Relaxed surfaces of Mn13Ge2I24 (P-1)

Miller indices refer to the conventional cell with roughly a = 14.8 Å, b = 14.8 Å, c = 6.8 Å, alpha = 90.0°, beta = 90.0°, gamma = 120.0°. A slab's termination, or an adsorbate's site, needn't be the most stable one. Unless it was free, the lattice is the bulk crystal's, which may come from another functional.

A (001) slab (4 Ge, 48 I and 26 Mn atoms, net moment 46 μB), relaxed in r2SCAN+rVV10+U:
78
Lattice="14.8387 0 0 -7.284 13.0296 0 0 0 25.2817" pbc="T T F"
I 9.659 3.351 7.086
I 12.59 0.566 7.446
I -1.098 4.615 7.368
I 1.734 1.633 7.509
I 5.671 2.638 7.459
I 2.857 5.716 7.513
I 6.915 6.687 7.454
I 1.229 12.548 7.52
I 4.105 9.632 7.569
I 8.18 10.634 7.627
I -0.081 8.648 7.74
I -2.744 11.624 7.669
Mn 9.121 5.527 8.726
Ge -4.093 7.489 8.703
Mn 11.982 3.026 8.935
Mn 7.997 1.941 9.037
Mn 1.086 4.014 9.097
Mn 5.158 5.004 9.115
Mn -0.007 0.009 9.199
Mn 3.975 1.026 9.222
Mn 3.584 12 9.163
Mn 2.365 8.027 9.254
Mn 6.467 9.005 9.275
Mn -4.4 10.085 9.444
Mn -0.454 11.05 9.36
Mn -1.634 7.369 9.747
Ge 11.475 5.483 9.916
I 10.303 1.382 10.69
I 7.527 4.328 10.691
I -0.62 2.399 10.774
I 3.433 3.406 10.811
I 6.305 0.444 10.875
I 0.657 6.336 10.944
I 4.695 7.33 10.855
I 1.877 10.372 10.931
I 5.839 11.374 10.88
I 8.722 8.407 11.005
I -5.029 12.481 10.955
I -2.132 9.644 11.297
I 9.765 3.645 13.984
I 12.661 0.809 14.326
I -1.089 4.882 14.277
I 6.975 6.953 14.337
I 1.794 1.916 14.402
I 5.756 2.917 14.35
I 2.937 5.96 14.426
I 1.328 12.846 14.407
I 4.2 9.883 14.471
I 8.253 10.891 14.508
I 0.106 8.962 14.59
I -2.67 11.908 14.591
Ge -3.843 7.807 15.366
Mn 9.267 5.921 15.535
Mn 12.032 3.204 15.838
Mn 8.086 2.24 15.922
Mn 1.165 4.285 16.007
Mn 5.268 5.263 16.028
Mn 0.084 0.251 16.082
Mn 4.049 1.289 16.118
Mn 3.657 12.264 16.059
Mn 2.474 8.286 16.167
Mn 6.546 9.276 16.185
Mn -0.365 11.349 16.245
Mn -4.349 10.264 16.347
Ge -3.114 5.801 16.579
Mn -1.488 7.763 16.556
I 7.714 4.642 17.541
I 10.376 1.665 17.613
I -0.547 2.656 17.655
I 3.528 3.658 17.713
I 6.403 0.742 17.761
I 0.717 6.603 17.827
I 4.776 7.573 17.769
I 1.962 10.651 17.823
I 5.899 11.657 17.773
I -4.958 12.723 17.836
I 8.73 8.675 17.913
I -2.026 9.939 18.196

A (1-11) slab (4 Ge, 48 I and 26 Mn atoms, net moment 46 μB), relaxed in r2SCAN+rVV10+U with the first 41 atoms held:
78
Lattice="14.9274 0 0 -7.4976 14.4908 0 0 0 29.7299" pbc="T T F"
Ge -1.259 11.858 11.776
I 6.644 14.232 11.861
I 3.823 7.786 12.03
Mn 7.241 11.403 12.252
I 3.229 0.529 12.473
I 7.837 8.574 12.642
Ge 0.813 10.948 12.727
I 7.161 1.343 12.939
Mn -3.682 12.218 12.943
I -3.101 9.443 13.247
I 11.16 2.35 13.283
Mn 4.263 14.005 13.551
I 0.27 3.238 13.693
Mn -0.012 13.149 13.728
I 4.849 11.21 13.945
Mn 0.847 0.395 14.161
I 4.37 4.066 14.199
I -6.096 12.068 14.591
Mn 4.858 1.255 14.758
I 8.346 4.981 14.753
I -2.655 5.905 15.13
Mn 8.897 2.165 15.152
I 1.584 6.788 15.226
I -2.219 12.931 15.42
Mn 12.893 3.062 15.494
I 2.02 13.814 15.516
I 13.444 0.246 15.893
Mn 2.005 3.972 15.888
I 5.461 7.65 16.055
I 2.493 1.161 16.447
Mn 6.015 4.832 16.485
I 9.444 8.509 16.701
Mn -0.623 6.569 16.918
I 6.592 1.99 16.953
Mn 10.029 5.713 17.095
I 10.63 2.878 17.363
I 2.466 10.275 17.399
I -0.298 3.884 17.706
Mn 3.047 7.5 17.703
Ge -1.448 8.77 17.919
I 3.634 4.698 18.173
I 11.263 4.856 7.699
I 0.446 5.798 7.952
I 4.487 6.945 8.155
I 8.55 8.179 8.606
I -2.483 9.081 8.954
I 1.743 9.958 8.959
Mn -1.875 6.349 9.346
Mn 9.245 5.609 9.358
Mn 2.172 7.266 9.628
I 5.649 10.687 9.932
Mn 6.165 7.721 10.296
I 6.989 4.92 10.634
I -5.294 11.652 10.555
Mn -0.389 9.698 10.731
Mn 10.196 8.888 11.001
I 2.663 13.382 11.264
I 11.005 6.078 11.441
Mn 3.253 10.597 11.539
I -0.044 7.051 11.594
I 6.406 11.107 17.925
Mn 7.067 8.306 18.373
I -4.61 11.829 18.363
I 7.65 5.469 18.777
Ge 0.649 7.967 18.849
Mn -3.846 9.055 19.075
I 11.591 6.287 19.419
I -0.756 12.93 19.398
Mn 4.082 10.702 19.794
Mn -0.211 10.193 19.871
I 4.725 7.997 20.1
Mn 8.044 11.669 20.261
Mn -3.088 12.309 20.598
I 8.643 8.969 20.757
I -2.447 9.83 21.647
I 1.903 10.691 21.557
I 5.661 12.196 21.573
I -5.22 13.22 22.002
